Relaxed structures: P63mc GaN(10-10) on Cmc21 Al4CO4(110)

3 cells of GaN(10-10) on 1 of Al4CO4(110), with [0001] along [1-10]; the film is strained by −1.1% and −5.0% in the plane and +2.1% along its normal. The learned potential PET-MAD placed the film on the substrate, for up to three pairs of terminations. DFT then relaxed up to 6 Å on each side of the interface, with the rest of the substrate held and the rest of the film rigid, and the same atoms of each slab alone.

The interface (32 Al, 8 C, 42 Ga, 42 N and 32 O atoms), relaxed in r2SCAN+rVV10:
156
Lattice="5.126 0 0 0 9.0732 0 0 0 51.84" pbc="T T F"
O 0.474 2.805 6.589
Al 4.39 1.924 7.412
Al 1.533 3.632 7.613
O 4.766 0.342 7.876
C 3.118 2.967 8.401
O 0.58 4.894 8.444
O 3.067 6.008 8.543
Al 3.996 4.625 9.017
Al 1.474 6.336 8.99
Al 4.904 9.049 9.552
Al 2.468 1.869 9.841
O 3.256 0.305 10.227
O 0.736 1.397 10.249
C 0.732 7.489 10.257
O 4.222 4.814 10.81
Al 2.175 8.342 11.226
O 2.462 2.725 11.416
Al 4.776 6.43 11.399
Al 0.98 1.893 11.999
O 3.298 7.243 11.992
Al 3.605 3.798 12.183
O 1.604 0.299 12.609
C 5.036 2.943 13.161
O 2.533 4.835 13.236
O 5.043 5.942 13.165
Al 3.314 6.432 13.581
Al 0.853 4.527 13.797
Al 1.713 9.064 14.377
Al 4.379 1.895 14.592
O 0.034 0.299 14.938
O 2.65 1.405 15.009
C 2.657 7.48 15.013
O 0.963 4.835 15.564
Al 4.091 8.337 15.98
O 4.395 2.708 16.185
Al 1.576 6.432 16.159
O 0.093 7.245 16.741
Al 2.912 1.895 16.767
Al 0.397 3.8 16.946
O 3.525 0.299 17.361
C 1.831 2.943 17.913
O 1.838 5.942 17.917
O 4.454 4.835 17.988
Al 0.11 6.432 18.334
Al 2.775 4.527 18.549
Al 3.635 9.064 19.129
Al 1.174 1.895 19.345
O 1.955 0.299 19.69
O 4.572 1.405 19.761
C 4.578 7.48 19.765
O 2.897 4.804 20.32
Al 0.875 8.334 20.729
Al 3.525 6.405 20.894
O 1.207 2.689 20.958
O 2.026 7.223 21.425
Al 4.839 1.902 21.541
Al 2.318 3.805 21.728
O 0.218 0.263 22.108
O 3.771 5.921 22.65
C 3.771 2.972 22.723
O 1.248 4.836 22.763
Al 2.055 6.432 23.012
Al 4.708 4.555 23.436
Al 0.451 0.059 23.891
Al 3 1.813 23.974
O 1.404 1.434 24.361
C 1.439 7.529 24.384
O 3.932 0.448 24.656
O 4.832 4.915 25.176
Al 2.775 8.332 25.418
Al 0.638 6.338 25.597
O 4.216 7.344 26.094
N 1.816 5.913 27.184
N 2.054 2.85 27.259
N 2.174 8.817 27.262
Ga 3.725 5.922 27.361
Ga 3.848 2.839 27.506
Ga 4.026 8.745 27.659
Ga 1.491 1.312 28.136
Ga 1.338 4.342 28.158
N 4.686 1.316 28.272
N 4.533 4.402 28.258
Ga 1.405 7.369 28.359
N 4.622 7.254 28.579
N 2.048 1.312 30.073
N 1.997 4.364 30.064
Ga 3.926 4.364 30.134
Ga 3.971 1.326 30.162
N 2.041 7.369 30.181
Ga 3.951 7.353 30.315
Ga 1.409 2.837 31.076
N 4.595 2.848 31.115
Ga 1.387 5.837 31.124
Ga 1.411 8.908 31.119
N 4.595 5.81 31.188
N 4.613 8.914 31.171
N 2.027 2.836 32.949
N 2.027 5.86 32.949
N 2.027 8.884 32.949
Ga 3.955 2.833 32.968
Ga 3.955 5.857 32.968
Ga 3.955 8.882 32.968
Ga 1.392 1.323 33.939
Ga 1.392 4.347 33.939
Ga 1.392 7.371 33.939
N 4.59 1.322 33.957
N 4.59 4.346 33.957
N 4.59 7.37 33.957
N 2.027 1.323 35.764
Ga 3.955 1.321 35.782
N 2.027 4.348 35.764
Ga 3.955 4.345 35.782
N 2.027 7.372 35.764
Ga 3.955 7.369 35.782
Ga 1.392 2.835 36.753
N 4.59 2.834 36.772
Ga 1.392 5.859 36.753
N 4.59 5.858 36.772
Ga 1.392 8.884 36.753
N 4.59 8.883 36.772
N 2.027 2.836 38.578
Ga 3.955 2.833 38.597
N 2.027 5.86 38.578
Ga 3.955 5.857 38.597
N 2.027 8.884 38.578
Ga 3.955 8.882 38.597
Ga 1.392 1.323 39.568
N 4.59 1.322 39.586
Ga 1.392 4.347 39.568
N 4.59 4.346 39.586
Ga 1.392 7.371 39.568
N 4.59 7.37 39.586
N 2.036 1.32 41.388
Ga 3.967 1.32 41.422
N 2.036 4.345 41.388
Ga 3.967 4.345 41.422
N 2.036 7.369 41.388
Ga 3.967 7.369 41.422
Ga 1.373 2.833 42.329
Ga 1.373 5.857 42.329
Ga 1.373 8.882 42.329
N 4.583 2.832 42.407
N 4.583 5.856 42.407
N 4.583 8.881 42.407
N 2.046 2.832 44.202
N 2.046 5.857 44.202
N 2.046 8.881 44.202
Ga 3.963 2.831 44.31
Ga 3.963 5.856 44.31
Ga 3.963 8.88 44.31
Ga 1.209 1.321 44.915
Ga 1.209 4.345 44.915
Ga 1.209 7.37 44.915
N 4.563 1.319 45.231
N 4.563 4.343 45.231
N 4.563 7.367 45.231

The strained slab of P63mc GaN(10-10) alone (42 Ga and 42 N atoms), relaxed in r2SCAN+rVV10:
84
Lattice="5.126 0 0 0 9.0732 0 0 0 32" pbc="T T F"
N 1.991 2.893 7.039
N 1.991 5.918 7.039
N 1.991 8.942 7.039
Ga 3.765 2.893 7.339
Ga 3.765 5.917 7.339
Ga 3.765 8.942 7.339
Ga 1.389 1.381 7.949
Ga 1.389 4.405 7.949
Ga 1.389 7.43 7.949
N 4.597 1.381 8.063
N 4.597 4.405 8.063
N 4.597 7.43 8.063
N 2.007 1.381 9.862
Ga 3.921 1.381 9.934
N 2.007 4.406 9.862
Ga 3.921 4.405 9.934
N 2.007 7.43 9.862
Ga 3.921 7.43 9.934
Ga 1.388 2.894 10.843
Ga 1.388 5.918 10.843
Ga 1.388 8.943 10.843
N 4.583 2.893 10.88
N 4.583 5.918 10.88
N 4.583 8.942 10.88
N 2.011 2.896 12.682
Ga 3.939 2.893 12.7
N 2.011 5.92 12.682
Ga 3.939 5.917 12.7
N 2.011 8.944 12.682
Ga 3.939 8.942 12.7
Ga 1.376 1.383 13.671
N 4.574 1.382 13.69
Ga 1.376 4.407 13.671
N 4.574 4.406 13.69
Ga 1.376 7.431 13.671
N 4.574 7.431 13.69
N 2.011 1.383 15.496
Ga 3.939 1.381 15.515
N 2.011 4.408 15.496
Ga 3.939 4.405 15.515
N 2.011 7.432 15.496
Ga 3.939 7.429 15.515
Ga 1.376 2.895 16.486
N 4.574 2.894 16.504
Ga 1.376 5.919 16.486
N 4.574 5.918 16.504
Ga 1.376 8.944 16.486
N 4.574 8.943 16.504
N 2.011 2.896 18.311
Ga 3.939 2.893 18.329
N 2.011 5.92 18.311
Ga 3.939 5.917 18.329
N 2.011 8.944 18.311
Ga 3.939 8.942 18.329
Ga 1.376 1.383 19.3
N 4.574 1.382 19.319
Ga 1.376 4.407 19.3
N 4.574 4.406 19.319
Ga 1.376 7.431 19.3
N 4.574 7.431 19.319
N 2.02 1.381 21.12
N 2.02 4.405 21.12
N 2.02 7.429 21.12
Ga 3.951 1.38 21.154
Ga 3.951 4.405 21.154
Ga 3.951 7.429 21.154
Ga 1.357 2.893 22.061
N 4.567 2.892 22.14
Ga 1.357 5.918 22.061
N 4.567 5.917 22.14
Ga 1.357 8.942 22.061
N 4.567 8.941 22.14
N 2.03 2.893 23.934
N 2.03 5.917 23.934
N 2.03 8.941 23.934
Ga 3.947 2.892 24.043
Ga 3.947 5.916 24.043
Ga 3.947 8.94 24.043
Ga 1.194 1.381 24.647
Ga 1.194 4.405 24.647
Ga 1.194 7.43 24.647
N 4.548 1.379 24.964
N 4.548 4.403 24.964
N 4.548 7.428 24.964
